Relaxed crystal structures

La2MgIn3 (Fmmm), relaxed in r2SCAN+rVV10:
{"group": "Fmmm", "cell": {"a": 7.762, "b": 9.985, "c": 17.273}, "sites": [["La", "8f", 0.25, 0.25, 0.25], ["La", "8g", 0.2485, 0, 0], ["Mg", "8i", 0, 0, 0.3324], ["In", "8i", 0, 0, 0.1674], ["In", "16m", 0, 0.2491, 0.4162]]}

La7In3 (Immm), relaxed in r2SCAN+rVV10:
{"group": "Immm", "cell": {"a": 5.518, "b": 7.034, "c": 16.464}, "sites": [["La", "2a", 0, 0, 0], ["La", "4j", 0.5, 0, 0.2951], ["La", "8l", 0, 0.2229, 0.4004], ["In", "2d", 0.5, 0, 0.5], ["In", "4i", 0, 0, 0.1977]]}

La3Mg7In4 (C2/m), relaxed in r2SCAN+rVV10:
{"group": "C2/m", "cell": {"a": 17.703, "b": 4.816, "c": 10.572, "beta": 125.83}, "sites": [["La", "2a", 0, 0, 0], ["La", "4i", 0.2975, 0, 0.2925], ["Mg", "2c", 0, 0, 0.5], ["Mg", "4i", 0.1557, 0, 0.4291], ["Mg", "4i", 0.3321, 0, 0.9816], ["Mg", "4i", 0.4964, 0, 0.6874], ["In", "4i", 0.1293, 0, 0.846], ["In", "4i", 0.3502, 0, 0.7315]]}

La4Mg3In (R-3m), relaxed in r2SCAN+rVV10:
{"group": "R-3m", "cell": {"a": 5.58, "c": 27.382}, "sites": [["La", "6c", 0, 0, 0.1252], ["La", "6c", 0, 0, 0.3752], ["Mg", "3a", 0, 0, 0], ["Mg", "6c", 0, 0, 0.2521], ["In", "3b", 0, 0, 0.5]]}

LaIn4 (Imma), relaxed in r2SCAN+rVV10:
{"group": "Imma", "cell": {"a": 4.886, "b": 6.954, "c": 15.434}, "sites": [["La", "4e", 0, 0.25, 0.3877], ["In", "4a", 0, 0, 0], ["In", "4e", 0, 0.25, 0.6047], ["In", "8h", 0, 0.0304, 0.8025]]}

LaIn4 (Cmmm), relaxed in r2SCAN+rVV10:
{"group": "Cmmm", "cell": {"a": 4.708, "b": 23.951, "c": 4.687}, "sites": [["La", "4i", 0, 0.1018, 0], ["In", "2b", 0.5, 0, 0], ["In", "2d", 0, 0, 0.5], ["In", "4j", 0, 0.4073, 0.5], ["In", "4i", 0, 0.2947, 0], ["In", "4j", 0, 0.2034, 0.5]]}

Mg3In5 (I4/mmm), relaxed in r2SCAN+rVV10:
{"group": "I4/mmm", "cell": {"a": 6.491, "c": 8.796}, "sites": [["Mg", "2a", 0, 0, 0], ["Mg", "4c", 0, 0.5, 0], ["In", "2b", 0, 0, 0.5], ["In", "8f", 0.25, 0.25, 0.25]]}

Mg3In5 (I4/mmm), relaxed in r2SCAN:
{"group": "I4/mmm", "cell": {"a": 6.528, "c": 8.836}, "sites": [["Mg", "2a", 0, 0, 0], ["Mg", "4c", 0, 0.5, 0], ["In", "2b", 0, 0, 0.5], ["In", "8f", 0.25, 0.25, 0.25]]}

La3Mg7In4 (Immm), relaxed in r2SCAN+rVV10:
{"group": "Immm", "cell": {"a": 4.853, "b": 10.594, "c": 14.299}, "sites": [["La", "2a", 0, 0, 0], ["La", "4i", 0, 0, 0.2902], ["Mg", "2d", 0.5, 0, 0.5], ["Mg", "4h", 0, 0.1845, 0.5], ["Mg", "8l", 0, 0.2809, 0.1475], ["In", "8l", 0, 0.3652, 0.3476]]}

La7In3 (Cmmm), relaxed in r2SCAN+rVV10:
{"group": "Cmmm", "cell": {"a": 5.078, "b": 26.181, "c": 4.789}, "sites": [["La", "2c", 0.5, 0, 0.5], ["La", "4i", 0, 0.409, 0], ["La", "4j", 0, 0.1048, 0.5], ["La", "4j", 0, 0.2921, 0.5], ["In", "2a", 0, 0, 0], ["In", "4i", 0, 0.1941, 0]]}
